Relaxed structures from a DFT study of Zr(NMe2)4 adsorbed on α-quartz SiO2(0001) with 9.7 geminal silanols per nm²

They can include metastable forms and reference structures, such as a clean host or a free molecule. Learned potentials proposed many of the starting structures, and made any amorphous part.

A slab (C8H52N4O84Si35Zr), relaxed in r2SCAN+rVV10 with the first 56 atoms held:
184
Lattice="12.8783 0 0 -6.4392 11.153 0 0 0 33" pbc="T T F"
O 4.898 0.035 5
H 0.004 0.703 5.009
O 0.299 1.628 5
H 8.283 2.296 5.009
O 8.578 3.221 5
H 3.683 3.89 5.009
O 3.978 4.815 5
H -0.916 5.483 5.009
O -0.621 6.408 5
H 7.363 7.076 5.009
O 7.658 8.001 5
H 2.764 8.669 5.009
O 3.058 9.595 5
H -1.836 10.263 5.009
H 6.634 0.006 5.192
H 2.035 1.599 5.192
H 10.314 3.192 5.192
H 5.714 4.786 5.192
H 1.115 6.379 5.192
H -3.485 7.972 5.192
H 4.794 9.565 5.192
O 7.541 0.274 5.441
O 2.942 1.867 5.441
O -1.658 3.46 5.441
O 6.621 5.053 5.441
O 2.022 6.647 5.441
O -2.578 8.24 5.441
O 5.701 9.833 5.441
Si 4.106 0.968 6.098
Si -0.493 2.562 6.098
Si 7.786 4.155 6.098
Si 3.187 5.748 6.098
Si -1.413 7.341 6.098
Si 6.866 8.935 6.098
Si 2.267 10.528 6.098
O 9.677 0.513 6.697
O 5.077 2.107 6.697
O 0.478 3.7 6.697
O 8.757 5.293 6.697
O 4.157 6.887 6.697
O -0.442 8.48 6.697
O -5.042 10.073 6.697
O -0.869 1.538 7.291
O 7.41 3.131 7.291
O 2.81 4.724 7.291
O -1.789 6.317 7.291
O 6.49 7.911 7.291
O 1.891 9.504 7.291
O -2.709 11.097 7.291
Si 10.744 0.739 7.89
Si 6.144 2.333 7.89
Si 1.545 3.926 7.89
Si -3.054 5.519 7.89
Si 5.224 7.113 7.89
Si 0.625 8.706 7.89
Si -3.974 10.299 7.89
O 6.589 0.909 8.501
O 2.016 2.503 8.479
O 10.288 4.105 8.506
O 5.718 5.695 8.467
O 1.084 7.274 8.46
O -3.491 8.885 8.493
O 4.785 10.472 8.483
O 10.083 1.581 9.104
O 5.463 3.17 9.089
O 0.87 4.754 9.099
O 9.143 6.362 9.092
O 4.549 7.946 9.095
O -0.053 9.533 9.101
O -4.657 11.133 9.095
Si 1.754 1.477 9.699
Si 10.054 3.071 9.728
Si 5.431 4.667 9.679
Si 0.825 6.254 9.684
Si -3.76 7.852 9.704
Si 4.511 9.441 9.694
Si -0.113 11.024 9.712
O 3.973 4.898 10.326
O 4.881 0.04 10.418
O 0.316 1.693 10.397
O 8.607 3.26 10.433
O -0.629 6.444 10.362
O 7.673 8.077 10.392
O 3.052 9.652 10.353
O 7.48 0.113 10.82
O 2.909 1.708 10.802
O -1.664 3.323 10.829
O 6.576 4.893 10.798
O 1.975 6.534 10.78
O -2.617 8.072 10.829
O 5.645 9.676 10.826
Si 3.281 5.854 11.433
Si 4.175 1.016 11.506
Si -0.358 2.655 11.514
Si 7.853 4.213 11.502
Si -1.321 7.376 11.484
Si 6.946 9.005 11.495
Si 2.35 10.592 11.462
O 4.365 6.962 11.896
O 9.861 0.539 11.954
O 5.278 2.086 11.979
O 0.721 3.723 12.037
O 8.91 5.325 12.006
O -0.229 8.45 11.987
O -4.889 10.121 12.026
O 3.693 0.223 12.838
O -0.859 1.808 12.805
O 7.363 3.428 12.828
O 2.868 5.064 12.76
O -1.769 6.536 12.795
O 6.509 8.163 12.809
O 1.925 9.759 12.781
Si 10.77 0.892 13.245
Si 5.229 7.261 13.232
Si 6.116 2.502 13.303
Si 1.712 4.052 13.319
Si -3.032 5.652 13.283
Si 0.688 8.834 13.265
Si -3.925 10.381 13.302
O -3.09 9.117 13.873
O 6.912 1.274 14.021
O -2.328 4.392 14.007
O 5.917 5.989 13.958
O 1.432 7.613 14.017
O 5.074 10.785 13.954
H 6.538 0.381 14.144
O 2.427 2.87 14.064
H 10.141 3.515 14.148
H -0.212 4.877 14.148
H 5.48 5.128 14.124
H 1.08 6.699 14.137
H -3.507 8.266 14.127
H 4.659 9.912 14.116
H 8.867 1.571 14.232
H 4.126 3.158 14.19
H 3.337 7.96 14.214
O 4.293 8.161 14.233
H -1.21 9.546 14.179
O -0.257 9.743 14.249
H -5.871 10.952 14.233
O 9.827 1.749 14.277
O 5.115 3.338 14.274
O 0.738 5.018 14.28
H 7.991 6.403 14.277
O 8.949 6.568 14.312
O -4.923 10.97 14.487
H 1.561 2.339 15.355
H 4.925 0.312 15.476
H -0.701 1.373 15.679
H -0.666 3.143 15.775
H 6.564 7.994 15.885
H 3.704 1.401 16.086
C -0.317 2.221 16.249
N 1.152 2.167 16.318
C 4.346 0.552 16.373
H -1.528 9.01 16.42
H -4.751 8.535 16.488
H 4.538 9.305 16.493
H 1.384 4.226 16.737
C 7.053 8.499 16.729
N -2.883 10.583 16.832
Zr 1.623 0.017 16.921
N 6.526 9.833 16.938
H 5.05 0.918 17.135
H 2.763 3.207 17.187
C 1.674 3.259 17.157
C -2.109 9.441 17.246
H -0.733 2.177 17.26
C 5.119 9.84 17.254
H 4.737 10.863 17.301
H 6.94 7.856 17.614
H -2.762 8.662 17.644
H -1.395 9.713 18.038
H 1.289 3.16 18.171
H 4.915 9.358 18.222
N 1.62 0.577 18.912
H 3.694 0.849 19.095
H 12.416 0.392 19.151
C 0.419 0.719 19.706
C 2.78 0.983 19.675
H 0.252 1.762 20.022
H 2.724 2.04 19.982
H 0.472 0.115 20.625
H 2.877 0.391 20.598

A slab (C8H52N4O84Si35Zr), relaxed in r2SCAN+rVV10 with the first 56 atoms held:
184
Lattice="12.8783 0 0 -6.4392 11.153 0 0 0 33" pbc="T T F"
O 4.898 0.035 5
H 0.004 0.703 5.009
O 0.299 1.628 5
H 8.283 2.296 5.009
O 8.578 3.221 5
H 3.683 3.89 5.009
O 3.978 4.815 5
H -0.916 5.483 5.009
O -0.621 6.408 5
H 7.363 7.076 5.009
O 7.658 8.001 5
H 2.764 8.669 5.009
O 3.058 9.595 5
H -1.836 10.263 5.009
H 6.634 0.006 5.192
H 2.035 1.599 5.192
H 10.314 3.192 5.192
H 5.714 4.786 5.192
H 1.115 6.379 5.192
H -3.485 7.972 5.192
H 4.794 9.565 5.192
O 7.541 0.274 5.441
O 2.942 1.867 5.441
O -1.658 3.46 5.441
O 6.621 5.053 5.441
O 2.022 6.647 5.441
O -2.578 8.24 5.441
O 5.701 9.833 5.441
Si 4.106 0.968 6.098
Si -0.493 2.562 6.098
Si 7.786 4.155 6.098
Si 3.187 5.748 6.098
Si -1.413 7.341 6.098
Si 6.866 8.935 6.098
Si 2.267 10.528 6.098
O 9.677 0.513 6.697
O 5.077 2.107 6.697
O 0.478 3.7 6.697
O 8.757 5.293 6.697
O 4.157 6.887 6.697
O -0.442 8.48 6.697
O -5.042 10.073 6.697
O -0.869 1.538 7.291
O 7.41 3.131 7.291
O 2.81 4.724 7.291
O -1.789 6.317 7.291
O 6.49 7.911 7.291
O 1.891 9.504 7.291
O -2.709 11.097 7.291
Si 10.744 0.739 7.89
Si 6.144 2.333 7.89
Si 1.545 3.926 7.89
Si -3.054 5.519 7.89
Si 5.224 7.113 7.89
Si 0.625 8.706 7.89
Si -3.974 10.299 7.89
O 6.643 0.911 8.463
O 2.007 2.504 8.491
O 10.304 4.109 8.5
O 5.686 5.688 8.483
O 1.097 7.288 8.492
O -3.499 8.88 8.481
O 4.791 10.482 8.498
O 10.051 1.578 9.084
O 5.469 3.16 9.098
O 0.86 4.756 9.091
O 9.131 6.372 9.091
O 4.573 7.959 9.106
O -0.075 9.532 9.081
O -4.655 11.127 9.099
Si 1.721 1.468 9.699
Si 10.013 3.065 9.699
Si 5.417 4.656 9.696
Si 0.816 6.248 9.695
Si -3.768 7.867 9.711
Si 4.532 9.453 9.719
Si -0.12 11.031 9.66
O 4.844 0.118 10.259
O 0.255 1.653 10.353
O 8.553 3.288 10.351
O 3.953 4.84 10.355
O -0.636 6.439 10.37
O 7.704 8.155 10.45
O 3.063 9.659 10.369
O 7.424 0.075 10.821
O 2.843 1.704 10.841
O -1.739 3.276 10.841
O 6.552 4.905 10.822
O 1.951 6.469 10.824
O -2.605 8.09 10.809
O 5.659 9.709 10.852
Si 4.174 1.009 11.428
Si -0.451 2.558 11.491
Si 7.856 4.219 11.474
Si 3.247 5.771 11.473
Si -1.329 7.389 11.482
Si 2.312 10.583 11.462
Si 6.955 9.059 11.575
O 9.754 0.593 11.945
O 5.253 2.113 11.91
O 0.633 3.639 12.003
O 8.932 5.3 11.996
O 4.319 6.857 11.974
O -0.242 8.47 11.976
O -4.94 10.166 12.216
O 3.819 0.124 12.716
O -0.904 1.709 12.791
O 7.407 3.366 12.774
O 2.794 4.925 12.778
O -1.775 6.558 12.795
O 6.455 8.139 12.805
O 1.909 9.736 12.784
Si 6.144 2.459 13.215
Si 10.67 0.867 13.255
Si 1.571 3.987 13.27
Si -3.019 5.645 13.283
Si 5.222 7.216 13.272
Si 0.657 8.834 13.27
Si -3.864 10.484 13.414
O 6.862 1.21 13.953
O 2.328 2.749 13.991
O -2.26 4.39 13.975
O 5.974 5.963 13.971
O 1.387 7.571 13.986
O -3.094 9.148 13.955
O 4.796 10.714 13.986
H 6.461 0.33 14.107
H 2.085 1.771 14.1
H 10.196 3.518 14.133
H 5.564 5.088 14.128
H 4.386 9.836 14.09
H 4.247 3.17 14.159
O 5.202 3.36 14.209
H -0.31 4.695 14.246
H 0.967 6.711 14.168
H 3.299 7.834 14.239
H 8.84 1.655 14.258
O 9.796 1.837 14.256
O 0.652 4.837 14.332
H 7.979 6.337 14.268
O 8.937 6.498 14.329
O 4.247 8.056 14.287
H -3.553 8.351 14.269
H -1.223 9.531 14.276
O -0.264 9.726 14.283
O 1.964 0.251 14.578
H 6.459 9.562 15.262
H -0.462 0.872 15.606
H 6.861 7.861 15.561
H 1.318 2.446 15.735
C 6.72 8.84 16.037
H 5.599 1.521 16.119
H -1.031 2.45 16.201
C -0.389 1.59 16.423
H 3.97 2.102 16.42
N 1.018 1.995 16.599
H 5.853 8.734 16.709
N -4.97 9.248 16.747
C 4.759 1.443 16.817
Zr -4.183 11.13 16.775
N 4.276 0.086 16.947
H -0.271 10.314 16.862
H 8.645 7.325 17.206
H 12.135 1.123 17.343
H 0.59 3.893 17.447
H -1.569 9.321 17.53
C -1.174 10.338 17.486
C 1.159 2.986 17.676
C -4.547 8.251 17.708
H 5.084 1.868 17.78
H 2.21 3.249 17.803
H -3.709 8.618 18.305
H 7.52 7.993 18.405
H -0.871 10.632 18.504
H 0.799 2.553 18.606
H 6.469 10.358 18.748
N 1.901 0.156 18.84
H 3.704 1.092 19.369
C -5.78 10.902 19.458
H 0.074 0.604 19.842
C 2.754 0.793 19.816
H 2.294 1.693 20.26
H -5.603 10.24 20.32
H 2.977 0.116 20.656

A slab (C8H52N4O84Si35Zr), relaxed in r2SCAN+rVV10 with the first 56 atoms held:
184
Lattice="12.8783 0 0 -6.4392 11.153 0 0 0 33" pbc="T T F"
O 4.898 0.035 5
H 0.004 0.703 5.009
O 0.299 1.628 5
H 8.283 2.296 5.009
O 8.578 3.221 5
H 3.683 3.89 5.009
O 3.978 4.815 5
H -0.916 5.483 5.009
O -0.621 6.408 5
H 7.363 7.076 5.009
O 7.658 8.001 5
H 2.764 8.669 5.009
O 3.058 9.595 5
H -1.836 10.263 5.009
H 6.634 0.006 5.192
H 2.035 1.599 5.192
H 10.314 3.192 5.192
H 5.714 4.786 5.192
H 1.115 6.379 5.192
H -3.485 7.972 5.192
H 4.794 9.565 5.192
O 7.541 0.274 5.441
O 2.942 1.867 5.441
O -1.658 3.46 5.441
O 6.621 5.053 5.441
O 2.022 6.647 5.441
O -2.578 8.24 5.441
O 5.701 9.833 5.441
Si 4.106 0.968 6.098
Si -0.493 2.562 6.098
Si 7.786 4.155 6.098
Si 3.187 5.748 6.098
Si -1.413 7.341 6.098
Si 6.866 8.935 6.098
Si 2.267 10.528 6.098
O 9.677 0.513 6.697
O 5.077 2.107 6.697
O 0.478 3.7 6.697
O 8.757 5.293 6.697
O 4.157 6.887 6.697
O -0.442 8.48 6.697
O -5.042 10.073 6.697
O -0.869 1.538 7.291
O 7.41 3.131 7.291
O 2.81 4.724 7.291
O -1.789 6.317 7.291
O 6.49 7.911 7.291
O 1.891 9.504 7.291
O -2.709 11.097 7.291
Si 10.744 0.739 7.89
Si 6.144 2.333 7.89
Si 1.545 3.926 7.89
Si -3.054 5.519 7.89
Si 5.224 7.113 7.89
Si 0.625 8.706 7.89
Si -3.974 10.299 7.89
O 6.614 0.912 8.483
O 2.018 2.506 8.484
O 10.301 4.102 8.487
O 5.698 5.692 8.482
O 1.098 7.286 8.485
O -3.501 8.88 8.485
O 4.773 10.47 8.483
O 10.069 1.575 9.095
O 5.467 3.167 9.096
O 0.868 4.761 9.097
O 9.143 6.356 9.094
O 4.545 7.945 9.096
O -0.057 9.539 9.094
O -4.651 11.134 9.096
Si 1.749 1.476 9.699
Si 10.033 3.069 9.7
Si 5.428 4.662 9.697
Si 0.829 6.255 9.7
Si -3.772 7.85 9.701
Si 4.501 9.44 9.697
Si -0.099 11.034 9.697
O 4.889 0.089 10.373
O 0.296 1.684 10.374
O 8.578 3.277 10.371
O 3.976 4.869 10.372
O -0.621 6.464 10.379
O 7.659 8.07 10.383
O 3.045 9.642 10.368
O 7.482 0.117 10.816
O 2.89 1.716 10.819
O -1.704 3.305 10.821
O 6.572 4.901 10.815
O 1.973 6.493 10.818
O -2.627 8.085 10.819
O 5.64 9.68 10.818
Si 4.184 1.028 11.487
Si -0.41 2.617 11.49
Si 7.872 4.22 11.478
Si 3.272 5.811 11.481
Si -1.33 7.405 11.487
Si 6.94 9.008 11.489
Si 2.343 10.588 11.476
O 9.855 0.531 11.968
O 5.256 2.119 11.995
O 0.662 3.703 12.008
O 8.943 5.315 11.981
O 4.344 6.903 11.985
O -0.262 8.502 11.993
O -4.886 10.115 12.004
O 3.731 0.196 12.794
O -0.866 1.778 12.793
O 7.424 3.39 12.79
O 2.823 4.983 12.794
O -1.778 6.575 12.8
O 6.492 8.175 12.798
O 1.898 9.769 12.798
Si 10.755 0.88 13.272
Si 6.17 2.493 13.28
Si 1.58 4.077 13.291
Si -3.025 5.662 13.278
Si 5.248 7.263 13.284
Si 0.649 8.863 13.285
Si -3.961 10.454 13.293
O 6.91 1.249 14.005
O 2.339 2.843 14.014
O -2.285 4.409 13.984
O 5.994 6.019 13.999
O 1.391 7.615 14
O -3.221 9.186 13.976
O 5.034 10.78 13.994
H 6.497 0.385 14.2
H 10.178 3.543 14.172
H 5.59 5.144 14.177
H 0.986 6.743 14.18
H -3.636 8.32 14.165
H 4.624 9.909 14.167
O 1.587 0.201 14.328
H 8.865 1.593 14.252
O 9.82 1.786 14.265
H 1.933 1.987 14.257
H 4.298 3.216 14.279
O 5.252 3.415 14.273
H -0.292 4.781 14.299
O 0.659 4.99 14.291
H 7.973 6.354 14.29
O 8.928 6.55 14.293
H 3.352 7.95 14.267
O 4.306 8.149 14.288
H -1.23 9.572 14.275
O -0.275 9.762 14.294
H 0.633 0.014 14.38
H 4.345 1.151 15.384
H -0.723 2.546 15.418
H 7.258 8.266 15.493
H -2.485 10.713 16.051
C 4.209 0.589 16.322
H 0.779 2.979 16.252
H 5.988 9.216 16.272
C -0.223 2.57 16.399
H 10.786 0.544 16.544
C 6.877 8.612 16.467
H -3.323 8.203 16.669
H 5.189 0.571 16.826
H 3.658 3.2 16.816
N -0.149 1.266 17.007
H -0.791 3.283 17.019
H 6.559 7.715 17.02
N 3.179 1.165 17.149
N -5.016 9.376 17.188
C 11.439 0.741 17.405
C -3.844 8.609 17.549
C 3.528 2.478 17.638
Zr 1.449 0.202 17.731
H 5.121 10.946 17.946
H 10.907 1.43 18.079
H -3.122 9.237 18.09
H 4.464 2.471 18.217
H -4.091 7.762 18.207
H 2.741 2.869 18.293
H 0.595 2.339 19.665
N 1.261 0.35 19.786
H -4.604 9.543 20.267
C 0.84 1.581 20.416
C -4.908 10.47 20.759
H -0.059 1.435 21.036
H 1.62 2 21.072
H -5.797 10.243 21.369
H -4.106 10.76 21.455

A slab (C8H52N4O84Si35Zr), relaxed in r2SCAN+rVV10 with the first 56 atoms held:
184
Lattice="12.8783 0 0 -6.4392 11.153 0 0 0 33" pbc="T T F"
O 4.898 0.035 5
H 0.004 0.703 5.009
O 0.299 1.628 5
H 8.283 2.296 5.009
O 8.578 3.221 5
H 3.683 3.89 5.009
O 3.978 4.815 5
H -0.916 5.483 5.009
O -0.621 6.408 5
H 7.363 7.076 5.009
O 7.658 8.001 5
H 2.764 8.669 5.009
O 3.058 9.595 5
H -1.836 10.263 5.009
H 6.634 0.006 5.192
H 2.035 1.599 5.192
H 10.314 3.192 5.192
H 5.714 4.786 5.192
H 1.115 6.379 5.192
H -3.485 7.972 5.192
H 4.794 9.565 5.192
O 7.541 0.274 5.441
O 2.942 1.867 5.441
O -1.658 3.46 5.441
O 6.621 5.053 5.441
O 2.022 6.647 5.441
O -2.578 8.24 5.441
O 5.701 9.833 5.441
Si 4.106 0.968 6.098
Si -0.493 2.562 6.098
Si 7.786 4.155 6.098
Si 3.187 5.748 6.098
Si -1.413 7.341 6.098
Si 6.866 8.935 6.098
Si 2.267 10.528 6.098
O 9.677 0.513 6.697
O 5.077 2.107 6.697
O 0.478 3.7 6.697
O 8.757 5.293 6.697
O 4.157 6.887 6.697
O -0.442 8.48 6.697
O -5.042 10.073 6.697
O -0.869 1.538 7.291
O 7.41 3.131 7.291
O 2.81 4.724 7.291
O -1.789 6.317 7.291
O 6.49 7.911 7.291
O 1.891 9.504 7.291
O -2.709 11.097 7.291
Si 10.744 0.739 7.89
Si 6.144 2.333 7.89
Si 1.545 3.926 7.89
Si -3.054 5.519 7.89
Si 5.224 7.113 7.89
Si 0.625 8.706 7.89
Si -3.974 10.299 7.89
O 6.587 0.909 8.501
O 2.016 2.503 8.479
O 10.287 4.106 8.507
O 5.716 5.695 8.469
O 1.083 7.274 8.459
O -3.491 8.886 8.493
O 4.784 10.473 8.484
O 10.084 1.582 9.104
O 5.463 3.171 9.089
O 0.871 4.754 9.1
O 9.143 6.362 9.092
O 4.549 7.947 9.094
O -0.052 9.533 9.101
O -4.657 11.133 9.094
Si 1.755 1.477 9.699
Si 10.056 3.072 9.729
Si 5.433 4.667 9.681
Si 0.827 6.254 9.684
Si -3.76 7.852 9.704
Si 4.512 9.441 9.695
Si -0.112 11.024 9.713
O 3.976 4.896 10.332
O 4.883 0.038 10.421
O 0.319 1.692 10.401
O 8.611 3.259 10.439
O -0.627 6.444 10.363
O 7.674 8.077 10.393
O 3.054 9.651 10.355
O 7.483 0.115 10.818
O 2.913 1.708 10.799
O -1.659 3.326 10.827
O 6.58 4.893 10.796
O 1.979 6.536 10.776
O -2.616 8.072 10.829
O 5.646 9.675 10.826
Si 3.283 5.858 11.433
Si 4.177 1.017 11.507
Si -0.354 2.659 11.515
Si 7.854 4.213 11.505
Si -1.32 7.377 11.484
Si 6.947 9.006 11.496
Si 2.352 10.593 11.463
O 4.369 6.966 11.893
O 9.863 0.54 11.955
O 5.281 2.086 11.979
O 0.725 3.725 12.038
O 8.909 5.327 12.01
O -0.228 8.451 11.986
O -4.888 10.123 12.024
O 3.692 0.226 12.84
O -0.859 1.815 12.807
O 7.362 3.43 12.831
O 2.866 5.076 12.764
O -1.768 6.538 12.796
O 6.511 8.165 12.811
O 1.923 9.763 12.783
Si 10.771 0.895 13.245
Si 5.23 7.263 13.233
Si 6.114 2.504 13.306
Si 1.715 4.057 13.32
Si -3.032 5.655 13.286
Si 0.687 8.837 13.266
Si -3.927 10.384 13.301
O -3.092 9.12 13.875
O 6.909 1.277 14.027
O -2.328 4.396 14.013
O 5.915 5.991 13.959
O 1.432 7.616 14.018
O 5.078 10.79 13.953
H 6.534 0.384 14.147
O 2.436 2.876 14.062
H -0.211 4.877 14.148
H 5.477 5.13 14.125
H 1.081 6.702 14.139
H -3.509 8.269 14.129
H 4.663 9.918 14.117
H 8.868 1.573 14.233
H 4.12 3.16 14.189
H 10.142 3.519 14.152
H 3.337 7.963 14.214
O 4.293 8.165 14.231
H -1.213 9.546 14.178
O -0.26 9.743 14.249
H -5.876 10.954 14.228
O 9.827 1.752 14.277
O 5.111 3.34 14.273
O 0.738 5.017 14.284
H 7.992 6.409 14.28
O 8.95 6.574 14.314
O -4.928 10.974 14.483
H 1.567 2.345 15.357
H 4.922 0.287 15.487
H -0.707 1.417 15.675
H -0.643 3.185 15.789
H 6.518 7.986 15.926
H 3.697 1.382 16.077
N 1.159 2.175 16.32
C -0.309 2.253 16.254
C 4.333 0.533 16.375
H -1.549 8.994 16.42
H -4.796 8.528 16.523
H 4.502 9.333 16.484
H 1.424 4.229 16.747
C 7.007 8.509 16.759
N -2.904 10.567 16.831
Zr 1.607 0.016 16.913
N 6.492 9.853 16.929
H 5.029 0.901 17.145
H 2.788 3.186 17.189
C 1.7 3.255 17.162
C -2.134 9.421 17.244
C 5.083 9.884 17.234
H 4.712 10.911 17.249
H -0.725 2.206 17.264
H -2.792 8.641 17.633
H 6.883 7.891 17.661
H -1.426 9.688 18.042
H 1.317 3.157 18.177
H 4.867 9.431 18.215
N 1.607 0.569 18.906
H 12.395 0.438 19.119
H 3.684 0.783 19.116
C 0.4 0.74 19.686
C 2.767 0.941 19.685
H 0.257 1.786 20.004
H 2.736 1.999 19.994
H 0.425 0.132 20.604
H 2.835 0.345 20.608

A slab (C8H52N4O84Si35Zr), relaxed in r2SCAN+rVV10 with the first 56 atoms held:
184
Lattice="12.8783 0 0 -6.4392 11.153 0 0 0 33" pbc="T T F"
O 4.898 0.035 5
H 0.004 0.703 5.009
O 0.299 1.628 5
H 8.283 2.296 5.009
O 8.578 3.221 5
H 3.683 3.89 5.009
O 3.978 4.815 5
H -0.916 5.483 5.009
O -0.621 6.408 5
H 7.363 7.076 5.009
O 7.658 8.001 5
H 2.764 8.669 5.009
O 3.058 9.595 5
H -1.836 10.263 5.009
H 6.634 0.006 5.192
H 2.035 1.599 5.192
H 10.314 3.192 5.192
H 5.714 4.786 5.192
H 1.115 6.379 5.192
H -3.485 7.972 5.192
H 4.794 9.565 5.192
O 7.541 0.274 5.441
O 2.942 1.867 5.441
O -1.658 3.46 5.441
O 6.621 5.053 5.441
O 2.022 6.647 5.441
O -2.578 8.24 5.441
O 5.701 9.833 5.441
Si 4.106 0.968 6.098
Si -0.493 2.562 6.098
Si 7.786 4.155 6.098
Si 3.187 5.748 6.098
Si -1.413 7.341 6.098
Si 6.866 8.935 6.098
Si 2.267 10.528 6.098
O 9.677 0.513 6.697
O 5.077 2.107 6.697
O 0.478 3.7 6.697
O 8.757 5.293 6.697
O 4.157 6.887 6.697
O -0.442 8.48 6.697
O -5.042 10.073 6.697
O -0.869 1.538 7.291
O 7.41 3.131 7.291
O 2.81 4.724 7.291
O -1.789 6.317 7.291
O 6.49 7.911 7.291
O 1.891 9.504 7.291
O -2.709 11.097 7.291
Si 10.744 0.739 7.89
Si 6.144 2.333 7.89
Si 1.545 3.926 7.89
Si -3.054 5.519 7.89
Si 5.224 7.113 7.89
Si 0.625 8.706 7.89
Si -3.974 10.299 7.89
O 6.618 0.914 8.485
O 2.017 2.505 8.484
O 10.297 4.098 8.482
O 5.697 5.694 8.488
O 1.098 7.286 8.484
O -3.502 8.879 8.486
O 4.78 10.473 8.484
O 10.068 1.573 9.098
O 5.463 3.168 9.094
O 0.869 4.76 9.096
O 9.145 6.352 9.095
O 4.545 7.95 9.095
O -0.051 9.541 9.096
O -4.653 11.134 9.095
Si 1.746 1.475 9.698
Si 10.028 3.069 9.698
Si 5.425 4.661 9.7
Si 0.828 6.254 9.697
Si -3.774 7.846 9.698
Si 4.51 9.445 9.701
Si -0.09 11.036 9.7
O 4.895 0.09 10.372
O 0.295 1.684 10.376
O 8.575 3.277 10.372
O 3.972 4.872 10.375
O -0.629 6.458 10.366
O 7.651 8.052 10.373
O 3.062 9.663 10.382
O 7.49 0.123 10.82
O 2.889 1.712 10.817
O -1.708 3.312 10.815
O 6.566 4.892 10.823
O 1.967 6.494 10.82
O -2.634 8.079 10.821
O 5.655 9.681 10.818
Si 4.19 1.033 11.481
Si -0.412 2.628 11.483
Si 7.865 4.209 11.486
Si 3.267 5.814 11.485
Si -1.333 7.396 11.479
Si 6.95 8.996 11.484
Si 2.347 10.598 11.493
O 9.844 0.542 12.017
O 5.259 2.128 11.984
O 0.66 3.72 11.989
O 8.929 5.309 11.992
O 4.338 6.908 11.989
O -0.262 8.489 11.981
O -4.851 10.085 11.986
O 3.744 0.205 12.795
O -0.867 1.806 12.796
O 7.422 3.373 12.796
O 2.82 4.986 12.799
O -1.777 6.561 12.791
O 6.501 8.168 12.798
O 1.89 9.755 12.794
Si 10.777 0.891 13.299
Si 6.168 2.475 13.283
Si 1.574 4.074 13.282
Si -3.037 5.673 13.281
Si 5.252 7.261 13.282
Si 0.643 8.847 13.279
Si -3.94 10.446 13.279
O 6.884 1.218 14.004
O 2.326 2.826 13.985
O -2.312 4.427 14.015
O 5.995 6.01 13.991
O 1.385 7.6 13.992
O -3.192 9.2 13.989
O 5.102 10.783 13.967
H 6.47 0.347 14.169
H 1.913 1.964 14.191
H 10.151 3.568 14.231
H 5.588 5.141 14.179
H 0.977 6.732 14.183
H -3.6 8.329 14.172
H 4.683 9.924 14.174
O 1.572 0.183 14.29
O 9.877 1.78 14.338
H 4.287 3.19 14.267
O 5.242 3.382 14.284
H -0.303 4.771 14.286
O 0.65 4.968 14.295
H 7.973 6.402 14.281
O 8.927 6.599 14.275
H 3.379 7.972 14.293
O 4.334 8.156 14.297
H -1.251 9.541 14.259
O -0.296 9.737 14.281
H -5.822 11.142 14.275
H 8.939 1.537 14.428
H 7.941 4.33 15.448
H -0.035 1.998 15.46
H 2.291 10.026 15.45
H -1.048 3.33 16.031
H 7.201 2.945 16.261
H 3.843 10.199 16.292
C -0.398 2.515 16.363
C 7.755 3.871 16.432
C 2.762 10.16 16.438
H 6.678 0.069 16.622
H -2.855 5.374 16.617
H 0.484 2.965 16.846
H 7.095 4.56 16.982
H 2.53 9.254 17.021
H -6.283 11.1 16.992
N 8.744 0.204 17.095
N 8.978 3.603 17.145
N 11.767 1.624 17.242
C 7.351 0.144 17.487
C 9.714 4.798 17.501
C -0.263 0.588 17.785
Zr 9.789 1.831 17.788
H 7.069 1.048 18.043
H -2.25 4.539 18.053
H 9.126 5.469 18.146
H 0.707 10.437 18.142
H 0.586 1.001 18.352
H 5.613 11.094 18.464
N 9.645 1.71 19.849
H 3.417 10.773 19.802
H 9.35 3.747 20.254
C 9.768 0.437 20.525
C 9.457 2.796 20.782
H 8.889 0.223 21.153
H 10.652 0.399 21.182
H 8.553 2.655 21.395
H 10.305 2.892 21.478
